Relaxed structures from a DFT study of one added water molecule (whole or as two hydroxyls) in amorphous Ga2O3

They can include metastable forms and reference structures, such as a clean host or a free molecule. Learned potentials proposed many of the starting structures, and made any amorphous part.

A periodic cell (Ga72H2O109), relaxed in r2SCAN:
183
Lattice="12.7443 0 0 0 12.7443 0 0 0 12.7443" pbc="T T T"
O 3.398 11.158 0.154
Ga 7.886 12.061 0.248
O 4.16 3.788 0.46
O 8.903 10.505 0.628
Ga 1.653 10.724 0.612
O 0.918 12.432 0.552
O 10.853 3.942 0.697
O 9.723 7.696 0.68
O 6.197 11.291 0.666
O 1.57 5.241 0.818
O 5.177 6.313 0.825
Ga 7.963 7.053 0.756
Ga 11.797 12.358 0.832
O 7.744 5.278 0.933
Ga 5.901 4.485 1.004
O 0.989 2.616 1.067
Ga 8.68 3.663 1.099
Ga 5.948 9.494 1.086
Ga 2.09 1.126 1.262
O 12.657 7.469 1.253
O 6.877 2.908 1.397
O 8.325 0.508 1.583
Ga 11.997 2.817 1.578
Ga 2.666 3.925 1.619
O 11.506 10.707 1.645
Ga 4.497 11.792 1.59
O 11.192 1.107 1.69
O 7.024 8.252 1.843
O 3.048 7.631 1.937
Ga 10.952 7.288 1.95
Ga 1.463 6.634 2.1
O 1.436 9.896 2.23
O 4.602 10.082 2.342
Ga 9.7 10.397 2.323
O 5.305 0.469 2.388
Ga 6.908 1.421 2.462
O 3.016 2.37 2.484
Ga 4.51 6.472 2.62
O 2.782 12.602 2.599
O 9.31 3.075 2.699
O 5.561 4.917 2.897
Ga 3.055 9.218 2.876
Ga 9.609 1.123 3.01
O 2.906 5.296 2.973
O 10.464 6.092 3.143
O 10.711 8.819 3.065
Ga 12.514 10.073 3.13
O 12.102 3.694 3.225
O 8.11 10.089 3.42
Ga 4.141 1.394 3.501
Ga 10.363 4.347 3.532
O 9.996 11.896 3.602
O 0.107 11.796 3.731
O 5.272 7.718 3.836
Ga 7.01 8.552 3.842
O 0.785 6.55 3.865
O 7.914 1.07 3.994
O 5.676 2.235 4.214
O 8.305 7.235 4.218
Ga 1.728 12.63 4.242
O 10.796 1.634 4.404
Ga 5.595 4.042 4.484
Ga 9.931 8.051 4.637
O 2.647 8.892 4.587
Ga 11.6 0.033 4.69
Ga 12.684 2.722 4.683
Ga 2.112 5.4 4.736
O 12.642 9.348 4.881
Ga 8.846 11.052 4.874
O 3.085 1.226 5.026
O 1.632 3.608 5.003
H 4.083 10.601 5.035
O 0.495 1.036 5.122
O 9.375 4.465 5.124
O 4.878 10.049 5.183
Ga 8.149 5.824 5.45
Ga 0.018 7.306 5.384
Ga 4.305 8.207 5.448
O 2.619 11.476 5.376
Ga 6.829 0.964 5.465
O 9.931 9.695 5.514
O 3.268 6.601 5.607
O 4.201 4.155 5.738
O 6.573 4.998 5.702
O 7.124 9.274 5.735
O 10.972 7.042 5.818
O 5.352 12.561 5.787
Ga 1.77 9.848 5.991
O 7.789 11.978 6.035
Ga 2.954 2.837 6.141
O 11.899 3.622 6.099
Ga 6.197 10.9 6.217
O 10.915 11.999 6.267
O 0.986 5.808 6.423
Ga 11.565 10.176 6.369
Ga 3.651 0.048 6.477
Ga 10.136 3.598 6.572
O 5.472 7.271 6.72
O 0.896 8.207 6.791
O 6.987 2.095 6.908
O 8.451 6.972 6.89
Ga 5.02 5.428 6.966
O 3.224 9.05 7.127
O 0.493 10.829 7.082
Ga 0.435 4.28 7.245
Ga 7.027 8.121 7.18
O 9.767 1.975 7.26
Ga 2.411 7.045 7.258
O 3.954 1.726 7.358
H 8.506 11.09 7.534
Ga 10.75 0.421 7.695
O 1.99 3.367 7.693
Ga 10.18 6.866 7.673
O 9.708 4.891 7.833
O 11.161 8.997 7.783
O 8.438 10.257 8.037
O 5.657 10.645 8.018
O 2.854 11.912 7.977
O 3.558 5.814 8.122
Ga 5.473 2.339 8.178
O 12.463 0.758 8.327
Ga 8.151 1.487 8.264
Ga 3.849 10.319 8.326
O 5.681 4.201 8.358
Ga 0.955 12.023 8.413
O 11.86 6.486 8.518
Ga -0.001 8.121 8.455
O 9.275 0.11 8.815
O 12.307 3.822 8.796
O 6.377 0.909 9.01
O 6.796 8.379 9.028
O 1.803 7.344 9.087
Ga 9.949 9.673 9.11
O 9.567 7.735 9.29
Ga 2.606 3.129 9.42
Ga 8.88 4.434 9.401
Ga 7.095 10.19 9.414
O 11.02 11.202 9.483
O 8.098 2.788 9.624
Ga 12.51 2.168 9.713
O 0.418 9.354 9.723
O 7.56 5.629 9.835
Ga 11.834 5.281 9.946
Ga 3.102 6.17 9.898
O 4.256 2.633 10.021
O 3.516 9.63 10.02
O 1.546 1.761 10.065
Ga 5.927 4.777 10.122
Ga 7.949 7.391 10.093
O 1.05 11.847 10.3
Ga 5.639 0.07 10.412
O 2.236 4.637 10.498
Ga 1.985 8.717 10.5
O 8.726 10.013 10.535
O 3.906 12.238 10.49
O 10.957 1.708 10.619
O 10.191 4.786 10.621
O 4.856 6.188 10.626
Ga 10.051 12.685 10.584
O 6.133 11.044 10.715
Ga 12.254 10.679 10.812
Ga 2.332 0.323 10.982
O 12.516 3.729 11.262
O 12.699 6.428 11.279
O 8.376 0.221 11.435
Ga 7.502 2.146 11.368
Ga 4.422 10.526 11.395
O 2.711 7.29 11.506
O 6.211 3.713 11.594
O 11.166 9.13 11.578
Ga 10.666 3.29 11.705
O 7.811 7.902 11.845
O 5.945 1.181 11.865
Ga 4.555 2.507 11.907
Ga 0.993 4.949 11.877
O 11.258 11.958 11.879
Ga 9.345 9.173 12.11
O 1.02 9.501 12.109
O 8.916 2.848 12.238
Ga 4.44 7.2 12.169
Ga 12.476 8.027 12.227
O 5.019 8.949 12.325
O 3.089 1.272 12.42

A periodic cell (Ga72H2O109), relaxed in HSE06:
183
Lattice="12.7443 0 0 0 12.7443 0 0 0 12.7443" pbc="T T T"
O 3.409 11.157 0.16
Ga 7.896 12.058 0.25
O 4.17 3.784 0.456
O 8.913 10.504 0.63
Ga 1.664 10.722 0.611
O 0.922 12.422 0.567
O 10.852 3.906 0.695
O 9.716 7.698 0.694
O 6.208 11.281 0.672
O 1.575 5.237 0.813
O 5.154 6.311 0.83
Ga 7.965 7.045 0.757
Ga 11.804 12.347 0.839
O 7.728 5.272 0.936
Ga 5.888 4.49 1.032
O 0.987 2.607 1.083
Ga 8.658 3.651 1.091
Ga 5.944 9.487 1.085
Ga 2.094 1.127 1.256
O 12.65 7.458 1.256
O 6.862 2.911 1.406
O 8.315 0.511 1.583
Ga 11.993 2.793 1.581
Ga 2.672 3.925 1.612
Ga 4.512 11.784 1.589
O 11.192 1.088 1.698
O 11.508 10.705 1.663
O 7.016 8.243 1.837
Ga 10.946 7.285 1.957
O 3.032 7.628 1.96
Ga 1.455 6.624 2.103
O 1.44 9.902 2.231
O 4.596 10.076 2.337
Ga 9.704 10.386 2.326
O 5.297 0.464 2.393
Ga 6.896 1.416 2.457
O 3.027 2.374 2.469
Ga 4.494 6.475 2.622
O 2.777 12.618 2.607
O 9.297 3.068 2.687
O 5.541 4.922 2.907
Ga 3.051 9.219 2.881
Ga 9.594 1.118 3.01
O 2.892 5.295 2.972
O 10.452 6.065 3.113
O 10.709 8.81 3.073
Ga 12.522 10.074 3.137
O 12.09 3.674 3.226
O 8.117 10.064 3.422
Ga 4.13 1.393 3.498
Ga 10.354 4.331 3.516
O 9.981 11.889 3.598
O 5.268 7.718 3.835
Ga 7.011 8.536 3.84
O 0.105 11.786 3.751
O 0.779 6.554 3.871
O 7.893 1.065 3.988
O 5.661 2.236 4.215
O 8.314 7.236 4.227
Ga 1.726 12.629 4.238
O 10.772 1.625 4.399
Ga 5.598 4.039 4.489
O 2.649 8.908 4.594
Ga 11.594 0.041 4.677
Ga 12.702 2.739 4.683
Ga 2.103 5.414 4.737
Ga 9.925 8.074 4.651
O 12.635 9.344 4.884
Ga 8.838 11.046 4.864
O 3.084 1.235 5.031
O 1.64 3.623 5.018
H 4.079 10.594 5.047
O 0.491 1.048 5.08
O 9.389 4.463 5.12
O 4.871 10.045 5.188
Ga 8.16 5.815 5.445
Ga 0.017 7.319 5.388
Ga 4.303 8.204 5.446
O 2.617 11.486 5.38
Ga 6.819 0.957 5.463
O 9.933 9.711 5.521
O 3.252 6.612 5.604
O 4.209 4.165 5.742
O 6.586 4.989 5.696
O 7.111 9.261 5.737
O 10.972 7.058 5.817
O 5.35 12.552 5.79
Ga 1.78 9.854 6.004
O 7.778 11.964 6.019
Ga 2.969 2.845 6.145
O 11.914 3.608 6.109
Ga 6.192 10.89 6.219
O 10.942 12.011 6.265
O 0.98 5.815 6.43
Ga 11.574 10.186 6.369
Ga 3.653 0.054 6.473
Ga 10.149 3.602 6.566
O 5.47 7.257 6.709
O 0.896 8.212 6.795
O 6.983 2.069 6.914
O 8.453 6.962 6.884
Ga 5.023 5.422 6.971
O 3.223 9.056 7.131
O 0.504 10.826 7.092
Ga 0.452 4.278 7.243
Ga 7.024 8.101 7.172
O 3.968 1.728 7.349
O 9.771 1.985 7.253
Ga 2.408 7.05 7.258
H 8.491 11.104 7.536
Ga 10.756 0.438 7.682
O 2.004 3.369 7.696
Ga 10.183 6.859 7.669
O 9.721 4.893 7.827
O 11.168 9.019 7.784
O 8.429 10.281 8.047
O 5.651 10.643 8.016
O 2.856 11.918 7.972
O 3.563 5.829 8.119
Ga 5.474 2.334 8.188
O 12.462 0.758 8.331
Ga 8.161 1.495 8.263
Ga 3.845 10.325 8.327
O 5.676 4.197 8.361
Ga 0.958 12.029 8.414
O 11.857 6.501 8.529
Ga 12.739 8.132 8.456
O 9.296 0.133 8.813
O 12.329 3.832 8.799
O 6.389 0.929 9.039
O 6.803 8.374 9.014
O 1.811 7.354 9.084
Ga 9.938 9.678 9.101
O 9.568 7.741 9.268
Ga 2.601 3.134 9.428
Ga 8.889 4.443 9.393
Ga 7.086 10.182 9.41
O 11 11.197 9.508
O 8.113 2.798 9.612
Ga 12.509 2.178 9.711
O 0.406 9.339 9.747
O 7.57 5.637 9.821
Ga 11.842 5.287 9.948
Ga 3.107 6.176 9.893
O 4.244 2.618 10.017
O 3.505 9.645 10.021
O 1.539 1.768 10.065
Ga 5.942 4.787 10.114
Ga 7.96 7.401 10.085
O 1.05 11.849 10.295
Ga 5.636 0.07 10.418
O 2.242 4.647 10.496
Ga 1.986 8.716 10.501
O 8.711 9.973 10.531
O 3.906 12.241 10.496
O 10.968 1.716 10.626
O 10.199 4.785 10.611
O 4.861 6.185 10.622
Ga 10.062 12.694 10.587
O 6.124 11.043 10.704
Ga 12.246 10.678 10.815
Ga 2.334 0.331 10.971
Ga 7.498 2.153 11.346
O 12.516 3.75 11.258
O 12.707 6.438 11.281
O 8.389 0.214 11.439
Ga 4.42 10.526 11.394
O 2.727 7.293 11.494
O 6.21 3.7 11.561
O 11.169 9.134 11.604
Ga 10.663 3.294 11.701
O 7.827 7.878 11.843
O 5.95 1.183 11.862
Ga 4.563 2.508 11.898
Ga 0.997 4.96 11.873
O 11.275 11.966 11.882
Ga 9.346 9.165 12.114
O 1.034 9.492 12.118
O 8.903 2.859 12.224
Ga 4.451 7.198 12.159
Ga 12.483 8.033 12.234
O 5.022 8.947 12.322
O 3.083 1.277 12.411

A periodic cell (Ga72H2O109), relaxed in r2SCAN:
183
Lattice="12.7443 0 0 0 12.7443 0 0 0 12.7443" pbc="T T T"
O 3.49 11.198 0.223
Ga 7.914 12.081 0.235
O 4.287 3.744 0.524
O 10.857 3.985 0.622
O 9.812 7.705 0.632
O 8.95 10.517 0.618
Ga 1.758 10.691 0.637
O 0.944 12.356 0.554
O 0.754 2.448 0.736
Ga 8.051 7.102 0.732
O 6.285 11.292 0.778
Ga 11.817 12.346 0.773
O 1.614 5.202 0.881
O 7.824 5.331 0.876
O 5.211 6.308 0.862
Ga 8.782 3.711 1.038
Ga 6.012 4.516 1.029
Ga 1.998 1.162 1.141
Ga 5.977 9.489 1.08
O 12.71 7.489 1.283
O 7.005 2.983 1.394
Ga 11.922 2.779 1.526
O 8.276 0.502 1.607
O 11.122 1.059 1.648
O 11.554 10.703 1.632
Ga 2.856 4.042 1.651
Ga 4.651 11.859 1.699
O 7.093 8.274 1.844
O 5.118 0.908 1.873
Ga 10.991 7.333 1.943
O 3.097 7.63 2.001
Ga 1.501 6.664 2.111
O 1.527 9.901 2.291
O 4.647 10.05 2.328
Ga 9.732 10.422 2.315
Ga 6.842 1.465 2.414
O 2.682 2.454 2.472
O 9.426 3.137 2.645
O 2.837 12.686 2.604
Ga 4.6 6.494 2.671
O 5.682 4.944 2.935
Ga 3.141 9.217 2.941
Ga 9.587 1.176 2.978
O 3.062 5.311 3.036
O 10.659 8.853 3.045
O 12.148 3.72 3.144
Ga 12.575 10.096 3.11
O 10.529 6.179 3.2
Ga 4.017 1.493 3.295
H 6.768 11.262 3.427
Ga 10.418 4.407 3.53
O 8.069 10.151 3.531
O 6.021 11.907 3.518
O 10.014 11.909 3.554
O 0.154 11.797 3.746
Ga 7.029 8.568 3.807
O 0.915 6.575 3.898
O 5.333 7.746 3.897
O 7.921 1.281 3.959
O 5.593 2.189 4.13
Ga 1.778 12.663 4.225
O 8.298 7.293 4.276
O 10.811 1.653 4.358
H 5.606 11.767 4.403
Ga 5.658 3.999 4.493
Ga 11.657 0.086 4.637
Ga 0.006 2.779 4.606
Ga 9.994 8.006 4.62
O 3.03 9.057 4.713
Ga 2.235 5.423 4.77
O 12.664 9.287 4.822
Ga 9.022 11.126 4.933
O 3.172 1.249 4.973
O 1.674 3.654 5.033
O 0.538 1.094 5.055
O 9.401 4.526 5.101
Ga 6.842 0.939 5.399
Ga 0.1 7.346 5.393
O 2.643 11.552 5.395
Ga 8.15 5.861 5.507
O 9.944 9.656 5.525
Ga 4.524 8.201 5.629
O 4.237 4.17 5.727
O 6.636 4.926 5.734
O 3.343 6.656 5.667
O 11.052 7.046 5.826
O 6.395 9.36 5.784
O 5.449 12.361 5.948
O 11.921 3.662 6.015
O 7.939 12.113 6.001
Ga 3.016 2.813 6.12
Ga 2.007 9.909 6.089
O 10.947 11.976 6.178
Ga 11.649 10.153 6.307
Ga 3.702 0.019 6.439
Ga 10.165 3.612 6.526
O 1.03 5.822 6.451
Ga 6.614 11.014 6.721
O 5.61 7.17 6.845
O 1.05 8.249 6.793
O 6.955 2.047 6.868
O 8.484 7.094 6.872
Ga 5.1 5.366 7.02
O 0.551 10.808 7.056
O 9.787 1.983 7.21
Ga 0.486 4.235 7.178
O 3.48 9.219 7.159
O 4.007 1.692 7.316
Ga 2.43 6.93 7.296
Ga 7.08 8.243 7.322
Ga 10.725 0.382 7.63
O 2.036 3.341 7.673
Ga 10.219 6.894 7.667
O 11.197 9.004 7.739
O 9.701 4.928 7.768
O 8.122 9.982 7.883
O 2.84 11.974 7.987
O 12.444 0.752 8.241
Ga 8.164 1.488 8.204
Ga 5.48 2.295 8.208
O 3.591 5.718 8.161
O 5.678 10.826 8.312
O 5.75 4.149 8.373
Ga 0.049 8.159 8.436
Ga 0.953 12.054 8.368
O 11.897 6.532 8.538
Ga 3.869 10.469 8.476
O 12.312 3.821 8.714
O 9.268 0.1 8.765
Ga 9.811 9.715 8.901
O 6.422 0.892 9.02
O 1.88 7.342 9.093
O 6.655 8.302 9.206
O 9.548 7.773 9.257
Ga 2.627 3.131 9.421
Ga 8.919 4.428 9.351
O 10.992 11.181 9.372
Ga 12.512 2.162 9.618
O 8.142 2.781 9.573
Ga 7.069 10.105 9.558
O 7.603 5.602 9.849
O 0.463 9.332 9.753
Ga 11.904 5.283 9.93
Ga 3.144 6.134 9.936
O 1.544 1.744 9.978
O 4.277 2.606 10.008
Ga 5.975 4.746 10.127
Ga 7.963 7.363 10.106
O 3.535 9.643 10.098
O 1.036 11.852 10.255
Ga 5.688 0.017 10.407
O 2.269 4.606 10.545
Ga 2.032 8.69 10.546
O 8.774 10.087 10.472
O 3.932 12.214 10.455
Ga 10.055 12.692 10.524
O 10.978 1.713 10.55
O 10.229 4.804 10.556
O 4.898 6.133 10.66
Ga 12.219 10.681 10.712
Ga 2.35 0.326 10.908
O 6.183 11.033 10.898
O 12.526 3.775 11.17
Ga 7.539 2.134 11.327
O 0.015 6.42 11.322
O 8.413 0.225 11.419
O 2.767 7.243 11.526
Ga 4.438 10.534 11.477
Ga 10.693 3.298 11.632
O 6.248 3.671 11.577
O 11.245 9.166 11.596
O 5.991 1.154 11.837
O 7.889 7.971 11.837
O 11.267 11.956 11.809
Ga 4.607 2.461 11.918
Ga 1.007 4.896 11.93
Ga 9.421 9.223 12.053
O 8.956 2.845 12.185
Ga 4.495 7.176 12.178
Ga 12.545 8.039 12.236
O 1.155 9.422 12.165
O 3.067 1.31 12.343
O 5.06 8.921 12.34

A periodic cell (Ga72H2O109), relaxed in HSE06:
183
Lattice="12.7443 0 0 0 12.7443 0 0 0 12.7443" pbc="T T T"
O 3.505 11.196 0.228
Ga 7.929 12.074 0.235
O 4.299 3.749 0.51
O 10.839 3.936 0.631
O 9.819 7.688 0.624
O 8.963 10.509 0.622
Ga 1.774 10.684 0.639
O 0.95 12.337 0.562
Ga 8.069 7.078 0.709
O 0.739 2.413 0.762
O 6.303 11.273 0.776
Ga 11.828 12.329 0.781
O 1.623 5.2 0.875
O 7.812 5.315 0.87
O 5.188 6.306 0.864
Ga 8.763 3.686 1.026
Ga 2.004 1.155 1.143
Ga 6.003 4.523 1.055
Ga 5.981 9.473 1.062
O 12.701 7.478 1.29
O 6.983 2.981 1.393
Ga 11.907 2.739 1.534
O 8.268 0.51 1.595
Ga 2.874 4.052 1.642
O 11.114 1.026 1.662
O 11.564 10.69 1.652
Ga 4.679 11.838 1.7
O 7.098 8.249 1.811
O 5.115 0.881 1.897
Ga 10.981 7.319 1.951
O 3.081 7.63 2.029
Ga 1.493 6.658 2.113
O 1.543 9.912 2.301
O 4.647 10.027 2.299
Ga 9.741 10.403 2.317
Ga 6.83 1.46 2.402
O 2.705 2.466 2.452
O 9.391 3.119 2.639
O 2.817 12.706 2.615
Ga 4.586 6.501 2.67
O 5.671 4.955 2.941
Ga 9.56 1.156 2.979
O 3.057 5.317 3.032
O 10.62 8.829 3.043
Ga 3.148 9.219 2.955
O 12.12 3.686 3.149
Ga 12.598 10.115 3.118
O 10.518 6.139 3.172
Ga 4.008 1.495 3.3
H 6.738 11.214 3.445
Ga 10.395 4.378 3.515
O 8.041 10.116 3.534
O 5.996 11.858 3.521
O 9.983 11.88 3.546
Ga 7.041 8.521 3.753
O 0.143 11.805 3.768
O 7.88 1.245 3.946
O 0.913 6.579 3.902
O 5.34 7.75 3.889
O 5.575 2.203 4.131
Ga 1.765 12.681 4.224
O 8.306 7.282 4.288
O 10.745 1.632 4.364
H 5.589 11.758 4.41
Ga 5.659 4.005 4.495
Ga 11.643 0.108 4.632
Ga 0.051 2.825 4.61
Ga 9.983 8.029 4.639
O 3.072 9.108 4.729
Ga 2.242 5.451 4.77
O 12.635 9.284 4.81
Ga 8.988 11.105 4.915
O 0.52 1.124 5.009
O 3.161 1.271 4.981
O 1.699 3.682 5.032
O 9.415 4.519 5.105
Ga 6.832 0.927 5.405
Ga 0.099 7.359 5.392
O 2.619 11.584 5.409
Ga 8.162 5.849 5.515
O 9.939 9.672 5.532
Ga 4.547 8.218 5.635
O 4.242 4.198 5.726
O 6.651 4.913 5.732
O 3.329 6.696 5.656
O 11.051 7.06 5.823
O 6.363 9.355 5.83
O 5.437 12.36 5.94
O 11.946 3.652 6.032
O 7.92 12.09 5.992
Ga 3.035 2.835 6.124
Ga 2.033 9.93 6.114
O 10.975 11.989 6.181
Ga 11.654 10.168 6.304
Ga 3.697 0.037 6.436
Ga 10.185 3.614 6.522
O 1.033 5.835 6.457
Ga 6.595 11.011 6.728
O 5.616 7.156 6.835
O 1.049 8.262 6.784
O 6.956 2.02 6.878
O 8.487 7.092 6.87
Ga 5.109 5.364 7.024
O 0.561 10.804 7.069
O 9.798 1.995 7.213
Ga 0.5 4.251 7.192
O 3.483 9.239 7.18
O 4.023 1.704 7.306
Ga 2.432 6.947 7.289
Ga 7.078 8.239 7.318
Ga 10.732 0.398 7.62
O 2.046 3.348 7.672
Ga 10.227 6.894 7.663
O 11.203 9.025 7.736
O 9.72 4.931 7.764
O 8.118 9.986 7.894
O 2.842 11.989 7.987
O 3.594 5.738 8.149
O 12.445 0.754 8.248
Ga 8.178 1.496 8.204
Ga 5.484 2.292 8.222
O 5.676 10.852 8.328
O 5.742 4.147 8.374
Ga 0.049 8.176 8.431
Ga 0.956 12.061 8.369
O 11.9 6.548 8.547
Ga 3.871 10.491 8.492
O 12.337 3.836 8.73
O 9.288 0.12 8.765
Ga 9.804 9.718 8.896
O 6.436 0.918 9.056
O 1.889 7.358 9.083
O 9.553 7.778 9.241
O 6.66 8.302 9.197
Ga 8.932 4.436 9.344
Ga 2.621 3.135 9.424
O 10.973 11.178 9.393
Ga 12.513 2.169 9.619
O 8.159 2.792 9.559
Ga 7.067 10.102 9.558
O 7.615 5.609 9.833
O 0.453 9.322 9.775
Ga 11.908 5.297 9.938
Ga 3.151 6.141 9.92
O 1.538 1.753 9.981
O 4.262 2.594 10.003
Ga 5.992 4.755 10.117
Ga 7.974 7.37 10.09
O 3.522 9.66 10.104
O 1.036 11.857 10.25
Ga 5.685 0.015 10.412
O 2.272 4.62 10.533
Ga 2.032 8.689 10.546
O 8.766 10.06 10.474
O 3.931 12.217 10.458
Ga 10.065 12.7 10.527
O 10.989 1.721 10.557
O 10.237 4.804 10.551
O 4.903 6.129 10.649
Ga 12.211 10.684 10.711
Ga 2.352 0.334 10.901
O 6.175 11.031 10.893
O 12.527 3.799 11.184
Ga 7.532 2.134 11.3
O 0.022 6.437 11.324
O 8.423 0.215 11.421
O 6.247 3.652 11.537
O 2.782 7.241 11.508
Ga 4.439 10.532 11.478
Ga 10.692 3.301 11.631
O 11.252 9.176 11.618
O 5.992 1.153 11.836
O 7.909 7.949 11.825
O 11.281 11.963 11.814
Ga 4.613 2.463 11.906
Ga 1.017 4.92 11.92
Ga 9.426 9.215 12.054
O 8.942 2.849 12.163
Ga 4.504 7.169 12.162
Ga 12.55 8.047 12.249
O 1.176 9.403 12.181
O 3.062 1.313 12.339
O 5.068 8.911 12.324
